Relaxed point defects in Tl2TiO3 (Pnma)

Each is one defect in a periodic cell, named by the atoms that it adds and removes. Nearby atoms may have rearranged, and its site needn't be the most stable one. Unless it was free, the lattice is the bulk crystal's, which may come from another functional.

O in place of one Ti atom (O37Ti11Tl24, charge -4), loosely relaxed in r2SCAN:
72
Lattice="0 0 -9.7425 0 -11.383 0 -12.5588 0 0" pbc="T T T"
O -12.069 -8.395 -9.367
Ti -11.445 -6.612 -9.391
Ti -11.493 -2.847 -9.282
O -2.658 -1.268 -9.215
O -12.223 -1.099 -9.173
O -2.527 -8.281 -9.091
O -12.072 -4.731 -9.09
O -2.462 -4.738 -8.796
Tl -4.917 -8.615 -8.506
Tl -4.947 -4.758 -8.521
Tl -5.003 -0.849 -8.519
Tl -8.719 -10.426 -7.962
O -10.605 -6.623 -7.748
Tl -8.323 -2.954 -7.698
Tl -0.652 -10.608 -7.614
Tl -8.269 -6.658 -7.554
O -10.688 -2.862 -7.619
Tl -1.907 -6.754 -7.289
Tl -1.975 -2.722 -7.316
O -10.884 -10.218 -7.059
O -4.387 -2.785 -7.068
O -4.31 -6.672 -7.029
O -4.35 -10.429 -6.948
Tl -11.42 -4.814 -6.303
O -8.562 -1.11 -6.057
O -8.742 -4.763 -5.869
O -8.736 -8.311 -5.775
O -11.211 -10.788 -5.722
Tl -11.171 -8.222 -5.663
O -5.67 -4.736 -5.561
Ti -5.07 -6.602 -5.36
Ti -5.087 -2.861 -5.375
Ti -5.061 -10.408 -5.306
O -5.573 -8.491 -5.322
Tl -10.8 -1.649 -5.278
O -5.53 -0.951 -5.274
O -6.984 -10.412 -4.655
Ti -7.453 -0.939 -4.674
Ti -7.454 -8.495 -4.568
Ti -7.497 -4.731 -4.613
O -6.887 -6.582 -4.46
O -6.902 -2.864 -4.51
O -3.801 -2.973 -4.163
O -3.808 -6.52 -4.12
O -3.836 -10.388 -3.982
Tl -1.251 -10.43 -3.689
Tl -1.245 -3.007 -3.569
Tl -1.207 -6.509 -3.507
O -8.337 -0.981 -3.096
O -8.307 -4.701 -2.953
O -8.136 -8.488 -2.888
Tl -4.503 -4.727 -2.463
Tl -10.69 -4.631 -2.501
Tl -4.257 -8.443 -2.402
Tl -4.273 -1.026 -2.437
O -1.874 -8.44 -2.263
O -1.889 -1.063 -2.322
Tl -10.567 -8.791 -2.063
O -2.248 -4.733 -2.012
Tl -10.707 -0.6 -1.9
Tl -7.313 -10.463 -1.53
Tl -7.619 -2.748 -1.54
Tl -7.613 -6.579 -1.423
O -10.131 -6.54 -0.883
O -9.436 -10.411 -0.707
O -0.634 -6.501 -0.729
O -0.619 -2.962 -0.749
O -10.134 -2.83 -0.728
O -1.079 -10.467 -0.583
Ti -1.204 -8.573 -0.512
Ti -1.271 -0.988 -0.548
Ti -1.287 -4.736 -0.427

O in place of one Ti atom (O37Ti11Tl24, charge -1, atomic moments summing to 0.9 μB), loosely relaxed in r2SCAN:
72
Lattice="0 0 -9.7425 0 -11.383 0 -12.5588 0 0" pbc="T T T"
O -10.167 -10.761 -9.412
Ti -11.461 -6.601 -9.388
Ti -11.473 -2.89 -9.356
O -12.053 -8.369 -9.155
O -12.069 -4.74 -9.147
O -12.2 -1.211 -8.981
O -2.547 -4.729 -8.882
O -2.595 -1.153 -8.87
O -2.501 -8.393 -8.811
Tl -5.039 -4.739 -8.452
Tl -4.961 -8.53 -8.414
Tl -5.018 -0.96 -8.414
O -10.211 -10.574 -8.054
O -10.593 -6.573 -7.72
O -10.558 -2.948 -7.714
Tl -8.231 -6.628 -7.425
Tl -8.215 -2.857 -7.407
Tl -1.858 -10.469 -7.297
Tl -7.844 -10.407 -7.294
Tl -1.96 -6.581 -7.19
Tl -1.982 -2.898 -7.179
O -4.302 -10.438 -6.868
O -4.375 -6.619 -6.92
O -4.398 -2.857 -6.919
Tl -11.358 -8.626 -6.651
Tl -11.387 -0.987 -6.507
Tl -11.311 -4.763 -6.219
O -8.71 -8.577 -5.798
O -8.706 -0.916 -5.771
O -8.739 -4.74 -5.734
O -5.637 -8.545 -5.285
O -5.628 -4.74 -5.251
O -5.637 -0.935 -5.268
Ti -5.064 -10.431 -5.209
Ti -5.102 -6.644 -5.241
Ti -5.108 -2.835 -5.232
Ti -7.506 -8.529 -4.488
Ti -7.494 -4.743 -4.469
Ti -7.503 -0.951 -4.473
O -6.943 -10.429 -4.361
O -6.973 -6.645 -4.432
O -6.971 -2.836 -4.407
O -3.822 -6.661 -4.009
O -3.823 -2.828 -4.004
O -3.819 -10.422 -3.937
Tl -1.282 -10.448 -3.547
Tl -1.213 -6.64 -3.448
Tl -1.218 -2.869 -3.448
O -8.288 -8.529 -2.823
O -8.271 -4.745 -2.806
O -8.306 -0.936 -2.804
Tl -10.683 -4.726 -2.588
Tl -4.436 -4.743 -2.375
Tl -10.679 -0.891 -2.42
Tl -10.674 -8.62 -2.337
Tl -4.236 -8.484 -2.292
Tl -4.25 -0.998 -2.287
O -1.884 -8.559 -2.053
O -2.112 -4.769 -2.096
O -1.904 -0.955 -2.073
Tl -7.193 -10.415 -1.556
Tl -7.649 -6.649 -1.294
Tl -7.648 -2.844 -1.294
O -10.209 -6.589 -0.958
O -10.219 -2.788 -0.933
O -0.67 -2.931 -0.681
O -0.687 -6.571 -0.609
Ti -1.29 -4.745 -0.429
O -1.013 -10.47 -0.266
O -9.439 -9.796 -0.291
Ti -1.196 -8.604 -0.299
Ti -1.243 -0.948 -0.296

O in place of one Ti atom (O37Ti11Tl24, charge -3, atomic moments summing to 0.9 μB), loosely relaxed in r2SCAN:
72
Lattice="0 0 -9.7425 0 -11.383 0 -12.5588 0 0" pbc="T T T"
O -11.858 -8.429 -9.468
Ti -11.315 -6.605 -9.519
Ti -11.32 -2.875 -9.488
O -11.855 -1.047 -9.445
O -11.96 -4.746 -9.248
O -2.367 -8.351 -8.83
O -2.432 -4.746 -8.823
O -2.351 -1.111 -8.791
Tl -10.412 -10.415 -8.741
Tl -4.878 -8.548 -8.463
Tl -4.921 -4.741 -8.475
Tl -4.865 -0.936 -8.457
O -10.403 -6.593 -7.929
O -10.432 -2.91 -7.885
Tl -8.085 -6.731 -7.564
Tl -8.097 -2.788 -7.595
Tl -1.726 -10.421 -7.321
Tl -1.844 -6.604 -7.186
Tl -1.834 -2.884 -7.177
O -4.248 -10.429 -6.952
O -4.25 -6.641 -6.989
O -4.244 -2.845 -6.987
Tl -11.193 -4.784 -6.48
O -11.617 -10.541 -6.254
O -8.612 -4.745 -5.964
O -8.722 -1.14 -5.869
O -8.753 -8.335 -5.81
Tl -11.172 -8.026 -5.829
Tl -11.098 -1.602 -5.715
O -5.575 -8.528 -5.405
O -5.534 -4.74 -5.428
O -5.572 -0.951 -5.412
Ti -5.075 -10.431 -5.32
Ti -5.024 -6.642 -5.324
Ti -5.024 -2.836 -5.325
O -11.356 -10.482 -4.887
Ti -7.419 -4.741 -4.653
O -6.964 -10.432 -4.631
Ti -7.461 -8.522 -4.618
Ti -7.467 -0.958 -4.639
O -6.861 -6.616 -4.528
O -6.862 -2.861 -4.532
O -3.889 -10.43 -3.983
O -3.787 -6.647 -4.048
O -3.791 -2.83 -4.047
Tl -1.318 -10.448 -3.549
Tl -1.186 -6.609 -3.446
Tl -1.2 -2.862 -3.438
O -8.25 -4.737 -3.017
O -8.206 -1.004 -2.983
O -8.145 -8.48 -2.939
Tl -10.632 -4.713 -2.746
Tl -10.641 -8.666 -2.472
Tl -4.403 -4.741 -2.437
Tl -10.691 -0.797 -2.419
Tl -4.297 -8.499 -2.349
Tl -4.311 -0.976 -2.349
O -1.908 -8.518 -2.087
O -1.932 -0.972 -2.055
O -2.094 -4.736 -2.041
Tl -7.448 -10.448 -1.487
Tl -7.599 -6.595 -1.463
Tl -7.597 -2.854 -1.494
O -9.717 -10.415 -1.232
O -10.087 -6.504 -1.085
O -10.078 -2.97 -1.039
O -0.632 -6.567 -0.627
O -0.634 -2.91 -0.598
Ti -1.121 -8.559 -0.39
Ti -1.219 -4.741 -0.406
Ti -1.121 -0.918 -0.368
O -0.974 -10.43 -0.339

O in place of one Tl atom (O37Ti12Tl23, charge +1), loosely relaxed in r2SCAN:
72
Lattice="0 0 -9.7425 0 -11.383 0 -12.5588 0 0" pbc="T T T"
Ti -11.363 -6.601 -9.713
O -11.806 -0.93 -9.683
Ti -11.323 -10.417 -9.563
Ti -11.317 -2.844 -9.639
O -2.448 -4.653 -8.647
O -2.356 -0.91 -8.62
O -2.283 -8.596 -8.388
Tl -4.827 -8.574 -8.284
Tl -4.926 -4.716 -8.332
Tl -4.88 -0.917 -8.326
O -10.427 -6.465 -8.238
O -10.543 -10.496 -7.997
O -10.584 -2.901 -8.003
Tl -8.153 -10.413 -7.663
Tl -8.088 -6.669 -7.66
Tl -8.146 -2.842 -7.557
Tl -1.843 -6.548 -6.965
Tl -1.85 -2.839 -7.03
Tl -1.794 -10.464 -6.827
O -4.293 -6.639 -6.836
O -4.291 -2.788 -6.793
O -4.243 -10.482 -6.712
Tl -11.155 -4.878 -6.49
Tl -11.149 -0.888 -6.396
O -8.446 -8.553 -6.088
O -8.675 -4.816 -5.957
O -8.637 -0.857 -5.946
O -5.503 -8.549 -5.179
Ti -5.021 -6.645 -5.174
O -5.535 -4.755 -5.184
Ti -5.035 -2.853 -5.151
Ti -4.956 -10.417 -5.074
O -5.453 -0.926 -4.993
Ti -7.471 -8.546 -4.657
O -6.986 -2.837 -4.699
Ti -7.474 -4.756 -4.64
Ti -7.453 -0.927 -4.61
O -6.89 -10.414 -4.455
O -6.938 -6.664 -4.465
O -3.755 -6.661 -3.908
O -3.623 -10.352 -3.786
O -3.818 -2.905 -3.816
O -12.415 -9.18 -3.693
Tl -1.263 -6.685 -3.447
Tl -1.345 -2.9 -3.449
O -8.555 -8.583 -3.102
Tl -1.517 -10.287 -2.973
O -8.273 -4.679 -3.004
O -8.262 -0.983 -2.99
Tl -10.7 -4.607 -2.921
Tl -10.679 -0.963 -2.819
Tl -10.655 -8.676 -2.603
Tl -4.445 -4.8 -2.259
Tl -4.442 -1.012 -2.265
Tl -4.54 -8.401 -2.231
O -1.936 -0.763 -1.966
O -2.053 -4.766 -1.879
O -2.162 -8.535 -1.688
Tl -7.598 -10.441 -1.552
Tl -7.762 -6.638 -1.594
O -10.328 -6.751 -1.537
Tl -7.626 -2.846 -1.44
O -10.122 -10.391 -1.237
O -10.075 -2.78 -1.191
Ti -1.272 -4.711 -0.267
O -0.785 -2.804 -0.263
O -11.818 -4.72 -0.171
Ti -1.192 -0.921 -0.224
O -0.752 -10.406 -0.143
Ti -1.231 -8.512 -0.093
O -11.796 -8.517 -0.047
O -0.808 -6.62 -0.006

O in place of one Tl atom (O37Ti12Tl23, charge -1), loosely relaxed in r2SCAN:
72
Lattice="0 0 -9.7425 0 -11.383 0 -12.5588 0 0" pbc="T T T"
Ti -11.223 -10.433 -9.586
O -11.84 -8.517 -9.555
O -11.855 -0.967 -9.498
Ti -11.347 -6.636 -9.418
O -11.89 -4.738 -9.351
Ti -11.342 -2.844 -9.431
O -2.477 -8.543 -8.788
O -2.473 -0.971 -8.791
O -2.478 -4.719 -8.742
O -9.856 -11.171 -8.375
O -9.887 -9.7 -8.347
Tl -5.019 -8.533 -8.322
Tl -5.005 -4.74 -8.258
Tl -5.018 -0.974 -8.31
O -10.593 -2.821 -7.758
O -10.622 -6.685 -7.74
Tl -8.203 -6.816 -7.374
Tl -8.18 -2.72 -7.385
Tl -1.939 -10.442 -7.172
Tl -1.908 -6.663 -7.159
Tl -1.9 -2.824 -7.138
O -4.387 -10.44 -6.854
O -4.304 -6.668 -6.818
O -4.286 -2.827 -6.8
Tl -11.127 -8.683 -6.357
Tl -11.093 -0.81 -6.403
Tl -11.182 -4.735 -6.242
O -8.672 -4.743 -5.807
O -8.836 -1.164 -5.552
O -8.868 -8.351 -5.522
Ti -5.119 -10.437 -5.181
O -5.613 -8.536 -5.204
Ti -5.065 -6.65 -5.153
O -5.574 -4.746 -5.246
O -5.605 -0.962 -5.2
Ti -5.056 -2.846 -5.136
O -7.003 -10.442 -4.46
Ti -7.473 -4.748 -4.491
Ti -7.503 -8.537 -4.412
O -6.913 -6.626 -4.37
Ti -7.494 -0.966 -4.421
O -6.9 -2.872 -4.344
O -3.833 -10.434 -3.923
O -3.821 -6.653 -3.868
O -3.817 -2.843 -3.847
Tl -1.289 -10.436 -3.549
Tl -1.313 -6.62 -3.493
Tl -1.298 -2.868 -3.461
O -8.297 -4.755 -2.858
Tl -10.602 -8.369 -2.787
Tl -10.604 -1.117 -2.807
O -8.167 -8.533 -2.709
O -8.182 -0.958 -2.725
Tl -10.671 -4.744 -2.596
Tl -4.356 -8.567 -2.251
Tl -4.396 -4.753 -2.223
Tl -4.355 -0.914 -2.243
O -1.924 -8.568 -2.003
O -2.002 -4.763 -1.954
O -1.932 -0.9 -2.003
O -10.373 -10.439 -1.398
Tl -7.583 -6.593 -1.281
Tl -7.583 -2.898 -1.305
Tl -7.825 -10.452 -1.048
O -10.093 -2.905 -0.959
O -10.086 -6.558 -0.939
O -0.717 -2.855 -0.362
Ti -1.206 -8.546 -0.324
O -0.738 -6.628 -0.292
Ti -1.236 -4.74 -0.29
Ti -1.205 -0.944 -0.325
O -0.698 -10.437 -0.231

O in place of one Tl atom (O37Ti12Tl23, charge -3), loosely relaxed in r2SCAN:
72
Lattice="0 0 -9.7425 0 -11.383 0 -12.5588 0 0" pbc="T T T"
Ti -11.352 -10.503 -9.601
O -11.801 -4.712 -9.633
Ti -11.267 -2.799 -9.556
O -0.756 -2.772 -9.57
O -11.859 -8.587 -9.454
Ti -11.363 -6.667 -9.411
O -2.441 -8.681 -8.787
O -2.641 -0.849 -8.818
O -2.393 -4.735 -8.453
O -0.148 -11.3 -8.391
O -10.041 -10.693 -8.397
Tl -4.919 -8.582 -8.337
Tl -4.985 -0.899 -8.32
Tl -4.89 -4.719 -8.22
O -10.653 -2.649 -7.865
O -10.659 -6.467 -7.78
Tl -8.239 -2.769 -7.484
Tl -7.945 -10.346 -7.371
Tl -8.336 -6.755 -7.352
Tl -1.813 -6.766 -7.094
Tl -1.855 -2.59 -7.085
Tl -1.836 -10.326 -6.94
O -4.421 -10.433 -6.762
O -4.277 -6.712 -6.803
O -4.309 -2.76 -6.779
Tl -11.203 -0.508 -6.511
Tl -11.274 -4.628 -6.289
O -8.765 -4.694 -5.802
O -8.536 -0.926 -5.828
O -8.688 -8.58 -5.674
O -5.593 -4.731 -5.306
Ti -5.054 -6.62 -5.159
Ti -5.031 -10.423 -5.056
Ti -5.039 -2.846 -5.115
O -5.516 -8.517 -5.048
O -5.499 -0.95 -5.023
O -6.96 -6.614 -4.518
Ti -7.491 -4.734 -4.546
Ti -7.452 -8.529 -4.423
O -6.929 -2.86 -4.423
Ti -7.421 -0.941 -4.444
O -6.91 -10.425 -4.341
O -3.832 -6.512 -3.857
O -3.757 -10.408 -3.791
O -3.802 -2.943 -3.826
Tl -1.319 -6.443 -3.449
Tl -1.28 -2.864 -3.392
Tl -1.168 -10.462 -3.283
Tl -10.663 -8.408 -2.878
O -8.209 -4.786 -2.881
O -8.228 -8.444 -2.778
Tl -10.727 -1.002 -2.828
O -8.251 -0.979 -2.823
Tl -10.625 -4.763 -2.587
Tl -4.346 -8.489 -2.234
Tl -4.377 -4.72 -2.152
Tl -4.241 -0.93 -2.122
O -1.984 -8.2 -1.984
O -1.886 -1.112 -1.887
O -1.98 -4.633 -1.717
O -10.356 -10.31 -1.483
Tl -7.542 -2.862 -1.372
Tl -7.653 -6.609 -1.251
Tl -7.975 -10.437 -1.227
O -10.111 -6.693 -0.971
O -9.896 -3.086 -0.966
O -0.787 -10.341 -0.852
O -11.656 -1.065 -0.546
Ti -1.209 -8.552 -0.348
Ti -1.204 -4.675 -0.081
Ti -1.162 -0.832 -0.147
O -0.766 -6.612 -0.035

O in place of one Tl atom (O37Ti12Tl23, charge -2, atomic moments summing to 0.8 μB), loosely relaxed in r2SCAN:
72
Lattice="0 0 -9.7425 0 -11.383 0 -12.5588 0 0" pbc="T T T"
Ti -11.323 -10.461 -9.582
O -11.817 -4.714 -9.597
O -0.793 -2.777 -9.639
Ti -11.308 -2.808 -9.521
O -11.876 -8.587 -9.421
Ti -11.363 -6.665 -9.401
O -2.66 -0.791 -8.857
O -2.439 -8.708 -8.789
O -2.403 -4.753 -8.488
O -0.187 -11.344 -8.291
O -10.075 -10.663 -8.328
Tl -4.934 -8.572 -8.31
Tl -5.012 -0.891 -8.289
Tl -4.914 -4.729 -8.242
O -10.648 -6.465 -7.776
O -10.666 -2.682 -7.84
Tl -8.247 -2.791 -7.479
Tl -7.947 -10.333 -7.386
Tl -8.327 -6.753 -7.342
Tl -1.911 -10.442 -7.192
Tl -1.823 -6.773 -7.091
Tl -1.849 -2.658 -7.101
O -4.279 -6.701 -6.818
O -4.3 -2.765 -6.811
O -4.234 -10.415 -6.72
Tl -11.159 -0.538 -6.427
Tl -11.269 -4.653 -6.26
O -8.755 -4.69 -5.779
O -8.518 -0.907 -5.845
O -8.654 -8.595 -5.667
O -5.589 -4.722 -5.317
Ti -5.045 -6.611 -5.166
O -5.494 -8.521 -5.079
Ti -5.028 -2.841 -5.142
O -5.484 -0.934 -5.082
Ti -4.993 -10.415 -5.034
O -6.939 -6.609 -4.496
Ti -7.477 -4.726 -4.531
Ti -7.405 -0.933 -4.463
Ti -7.423 -8.529 -4.416
O -6.905 -2.845 -4.415
O -6.862 -10.426 -4.315
O -3.818 -6.509 -3.87
O -3.788 -2.922 -3.856
O -3.788 -10.41 -3.724
Tl -1.305 -6.468 -3.457
Tl -1.281 -2.873 -3.435
Tl -1.214 -10.425 -3.31
Tl -10.644 -8.413 -2.886
O -8.214 -4.767 -2.869
O -8.279 -0.961 -2.862
O -8.215 -8.454 -2.773
Tl -10.73 -0.995 -2.753
Tl -10.641 -4.774 -2.596
Tl -4.369 -8.447 -2.208
Tl -4.393 -4.706 -2.181
Tl -4.285 -0.958 -2.116
O -1.99 -8.234 -1.991
O -1.908 -1.112 -1.917
O -1.991 -4.652 -1.756
O -10.31 -10.297 -1.4
Tl -7.576 -2.832 -1.374
Tl -7.884 -10.439 -1.249
Tl -7.648 -6.608 -1.249
O -10.121 -6.697 -0.967
O -9.982 -3.008 -0.996
O -0.767 -10.349 -0.82
Ti -1.204 -8.552 -0.358
O -11.693 -0.994 -0.399
Ti -1.191 -0.847 -0.213
O -0.772 -6.625 -0.071
Ti -1.22 -4.698 -0.117

Ti in place of one O atom (O35Ti13Tl24, charge +2), loosely relaxed in r2SCAN:
72
Lattice="0 0 -9.7425 0 -11.383 0 -12.5588 0 0" pbc="T T T"
O -0.729 -10.473 -9.732
O -11.717 -8.564 -9.672
Ti -11.284 -2.878 -9.594
Ti -11.257 -6.648 -9.531
Ti -11.347 -10.398 -9.45
O -2.465 -4.726 -8.794
O -2.612 -0.982 -8.76
O -2.496 -8.477 -8.744
Tl -5.028 -8.47 -8.363
Tl -5.089 -0.95 -8.357
Tl -5.022 -4.732 -8.35
O -10.576 -10.444 -7.858
O -10.576 -6.605 -7.857
O -10.646 -2.795 -7.946
Tl -8.175 -10.525 -7.27
Tl -8.147 -6.605 -7.302
Tl -8.218 -2.74 -7.33
Tl -1.94 -6.597 -7.101
Tl -2.103 -10.307 -7.033
Tl -2.089 -2.94 -7.033
Tl -12.088 -0.932 -6.987
O -4.483 -10.409 -6.849
O -4.364 -6.587 -6.798
O -4.46 -2.838 -6.801
Tl -11.248 -4.699 -6.306
Tl -11.204 -8.517 -6.189
O -8.743 -8.595 -5.704
O -8.747 -4.575 -5.649
O -8.711 -1.005 -5.504
O -5.648 -0.937 -5.16
Ti -5.094 -10.414 -5.136
O -5.576 -8.518 -5.097
Ti -5.071 -6.608 -5.132
O -5.581 -4.694 -5.077
Ti -5.062 -2.813 -5.082
O -7.011 -6.61 -4.555
Ti -7.469 -8.512 -4.438
Ti -7.458 -4.708 -4.408
O -6.954 -10.423 -4.321
Tl -10.944 -0.974 -4.269
Ti -7.426 -0.923 -4.294
O -6.896 -2.799 -4.109
O -3.763 -10.444 -3.939
O -3.794 -6.617 -3.866
O -3.72 -2.783 -3.906
Tl -1.276 -6.685 -3.487
Tl -1.3 -10.461 -3.449
Tl -1.265 -2.777 -3.448
Tl -10.532 -4.935 -2.771
O -8.119 -8.473 -2.739
O -8.131 -4.841 -2.723
O -8.292 -0.791 -2.558
Tl -10.465 -8.894 -2.492
Tl -4.345 -8.539 -2.236
Tl -4.261 -4.742 -2.234
Tl -4.388 -0.891 -2.23
O -1.881 -8.58 -1.895
O -1.835 -4.696 -1.943
O -2.006 -0.925 -1.853
Ti -9.881 -0.973 -1.617
Tl -7.191 -3.054 -1.305
Tl -7.552 -6.653 -1.18
O -10.035 -6.746 -1.094
O -9.868 -2.753 -1.113
Tl -7.514 -10.192 -1.03
O -11.443 -0.86 -0.421
Ti -1.163 -4.73 -0.277
Ti -1.202 -8.531 -0.235
Ti -1.303 -0.935 -0.202
O -0.677 -6.628 -0.129
O -0.651 -2.774 -0.066
O -11.672 -4.717 -0.04

Ti in place of one O atom (O35Ti13Tl24, charge +4), loosely relaxed in r2SCAN:
72
Lattice="0 0 -9.7425 0 -11.383 0 -12.5588 0 0" pbc="T T T"
Ti -11.551 -10.435 -9.26
O -11.85 -4.743 -9.267
Ti -11.338 -6.626 -9.236
Ti -11.339 -2.86 -9.241
O -12.163 -8.616 -8.988
O -12.166 -0.873 -8.993
O -2.667 -8.298 -8.89
O -2.437 -4.739 -8.894
O -2.667 -1.185 -8.901
Tl -5.059 -4.742 -8.474
Tl -5.19 -8.426 -8.381
Tl -5.19 -1.062 -8.384
O -10.195 -10.436 -8.172
Tl -2.106 -10.437 -7.673
O -10.623 -6.666 -7.576
O -10.621 -2.817 -7.582
Tl -7.934 -10.439 -7.361
Tl -8.175 -6.61 -7.336
Tl -8.174 -2.876 -7.334
Tl -2.065 -6.535 -7.056
Tl -2.064 -2.946 -7.055
O -4.341 -10.437 -6.998
O -4.421 -6.553 -6.875
O -4.419 -2.931 -6.873
Tl -11.13 -8.631 -6.219
Tl -11.136 -0.856 -6.226
Tl -11.214 -4.74 -6.033
O -8.704 -8.586 -5.71
O -8.731 -4.743 -5.655
O -8.706 -0.903 -5.703
Ti -5.033 -10.434 -5.305
O -5.57 -8.548 -5.269
O -5.568 -0.938 -5.264
Ti -5.059 -6.634 -5.173
Ti -5.058 -2.85 -5.171
O -5.533 -4.743 -5.033
Tl -1.353 -10.415 -4.825
Ti -7.429 -8.552 -4.461
Ti -7.428 -0.936 -4.458
O -6.936 -6.658 -4.423
Ti -7.459 -4.744 -4.397
O -6.935 -2.829 -4.42
O -6.834 -10.434 -4.319
O -3.656 -10.43 -4.138
O -3.721 -6.727 -3.965
O -3.72 -2.76 -3.963
Tl -1.236 -6.582 -3.611
Tl -1.232 -2.917 -3.612
O -8.176 -8.544 -2.772
Tl -10.494 -8.179 -2.815
Tl -10.493 -1.303 -2.823
O -8.173 -0.942 -2.769
O -8.201 -4.744 -2.729
Tl -4.266 -8.606 -2.422
Tl -10.566 -4.744 -2.4
Tl -4.26 -0.876 -2.426
Tl -4.332 -4.743 -2.322
Ti -0.509 -10.433 -2.095
O -1.883 -4.752 -2.071
O -1.52 -8.923 -1.935
O -1.513 -0.565 -1.949
O -11.332 -10.434 -1.397
Tl -7.378 -10.432 -1.418
Tl -7.477 -6.648 -1.235
Tl -7.477 -2.838 -1.234
O -10.083 -6.774 -0.708
O -10.085 -2.714 -0.715
O -0.608 -6.619 -0.478
O -0.608 -2.868 -0.492
Ti -1.183 -4.743 -0.39
Ti -1.242 -8.311 -0.161
Ti -1.241 -1.176 -0.171

Ti in place of one O atom (O35Ti13Tl24, charge +6), loosely relaxed in r2SCAN:
72
Lattice="0 0 -9.7425 0 -11.383 0 -12.5588 0 0" pbc="T T T"
O -12.017 -4.451 -9.655
O -1.927 -3.014 -9.666
O -11.958 -1.25 -9.649
Ti -11.347 -6.271 -9.476
Ti -11.124 -10.828 -9.424
Ti -10.954 -2.894 -9.343
O -2.343 -8.705 -8.566
Tl -5.223 -4.749 -8.616
O -1.854 -0.131 -8.556
Tl -5.058 -0.934 -8.503
Tl -5.305 -8.641 -8.31
O -10.566 -10.575 -7.769
O -10.757 -6.59 -7.844
O -10.436 -2.881 -7.657
Tl -8.237 -6.623 -7.452
Tl -8.129 -10.517 -7.411
Tl -8.012 -2.863 -7.337
O -4.432 -6.605 -7.103
O -4.406 -2.851 -7.061
O -4.346 -10.518 -6.956
Tl -2.1 -2.763 -6.712
Tl -2.057 -10.094 -6.462
Tl -2.159 -6.341 -6.522
Tl -11.178 -8.56 -6.206
Tl -11.17 -4.721 -6.066
Tl -11.146 -0.984 -6.041
O -8.749 -8.574 -5.861
O -8.75 -4.776 -5.73
O -8.741 -0.967 -5.711
O -5.564 -8.566 -5.415
Ti -5.05 -6.674 -5.388
Ti -5.051 -10.461 -5.275
Ti -5.015 -2.876 -5.339
O -5.474 -4.772 -5.23
O -5.483 -0.976 -5.184
O -6.907 -10.446 -4.558
Ti -7.472 -8.556 -4.601
O -6.895 -6.678 -4.606
O -6.886 -2.88 -4.596
Ti -7.404 -4.781 -4.539
Ti -7.397 -0.98 -4.52
O -3.549 -6.71 -4.352
O -3.523 -2.864 -4.302
O -3.721 -10.377 -4.036
Tl -1.108 -10.312 -3.452
Tl -1.142 -2.591 -3.549
Tl -1.04 -6.839 -3.438
O -8.163 -8.551 -2.919
O -8.012 -4.778 -2.831
O -7.976 -0.99 -2.803
Tl -4.248 -4.777 -2.653
Tl -10.37 -4.633 -2.691
Tl -10.315 -1.062 -2.65
Tl -10.501 -8.635 -2.576
Tl -4.631 -8.496 -2.628
Tl -4.347 -0.962 -2.552
O -1.432 -4.653 -2.228
Tl -7.369 -10.419 -1.368
O -2.338 -8.678 -1.379
Tl -7.521 -6.7 -1.322
Tl -7.199 -2.896 -1.344
O -1.818 -0.202 -1.349
O -10.155 -6.611 -0.967
O -9.86 -10.597 -0.863
O -9.632 -2.882 -0.727
Ti -1.367 -4.715 -0.494
O -0.615 -6.683 -0.233
Ti -1.73 -10.037 -0.12
O 0 -9.691 -0.123
Ti -2.289 -7.381 -0.066
O -2.968 -5.681 -0.066
Ti -1.285 -1.333 -0.021

Ti in place of one O atom (O35Ti13Tl24, charge -2), loosely relaxed in r2SCAN:
72
Lattice="0 0 -9.7425 0 -11.383 0 -12.5588 0 0" pbc="T T T"
O -11.663 -8.59 -9.727
O -0.677 -2.83 -9.734
Ti -11.286 -10.467 -9.596
Ti -11.219 -6.668 -9.641
O -11.72 -4.748 -9.6
Ti -11.269 -2.895 -9.465
O -2.337 -4.795 -8.559
O -2.363 -0.974 -8.554
O -2.233 -8.564 -8.44
Tl -4.836 -4.785 -8.157
Tl -4.842 -0.98 -8.161
O -10.375 -10.524 -8.065
Tl -4.77 -8.598 -8.141
O -10.359 -6.65 -8.047
O -10.677 -2.74 -7.813
Tl -7.929 -10.537 -7.626
Tl -7.985 -6.725 -7.635
Tl -8.172 -2.83 -7.649
Tl -1.755 -2.868 -6.951
Tl -1.709 -10.51 -6.87
Tl -1.728 -6.669 -6.876
O -4.189 -2.877 -6.662
O -4.166 -10.496 -6.612
O -4.162 -6.678 -6.631
Tl -11.186 -8.628 -6.548
Tl -11.156 -4.935 -6.35
O -8.661 -8.642 -6.087
Tl -11.133 -0.798 -6.067
O -8.688 -4.685 -5.987
O -8.652 -1.048 -5.921
O -5.646 -0.988 -5.184
Ti -5.131 -10.483 -5.059
O -5.604 -8.601 -5.149
Ti -5.089 -6.692 -5.065
O -5.548 -4.772 -5.124
Ti -5.057 -2.875 -5.057
Ti -7.579 -8.592 -4.656
O -7.046 -6.675 -4.694
Ti -7.51 -4.777 -4.642
O -7.082 -10.506 -4.45
O -6.98 -2.878 -4.468
Ti -7.55 -1.014 -4.54
O -3.9 -2.828 -3.703
O -4.046 -10.499 -3.638
Tl -10.825 -7.473 -3.564
O -4.006 -6.701 -3.637
Tl -1.535 -10.372 -3.434
Tl -1.461 -6.798 -3.299
Tl -1.332 -2.754 -3.347
Tl -11.056 -10.394 -3.112
O -8.508 -8.398 -3.144
O -8.314 -4.769 -3.023
Tl -10.685 -4.377 -2.994
O -8.518 -1.194 -2.926
Tl -4.365 -4.781 -2.055
Tl -4.57 -0.98 -2.054
Tl -4.653 -8.613 -2.012
O -1.927 -4.717 -1.791
Ti -9.92 -1.144 -1.708
O -2.145 -0.997 -1.712
O -2.168 -8.628 -1.631
Tl -7.681 -6.786 -1.462
Tl -7.305 -3.137 -1.446
O -10.096 -6.552 -1.255
Tl -8.313 -10.093 -1.013
O -9.81 -2.873 -0.889
O -11.528 -0.988 -0.352
O -0.68 -6.677 -0.167
Ti -1.149 -4.772 -0.163
Ti -1.221 -0.98 -0.194
Ti -1.166 -8.573 -0.144
O -0.677 -10.511 -0.026
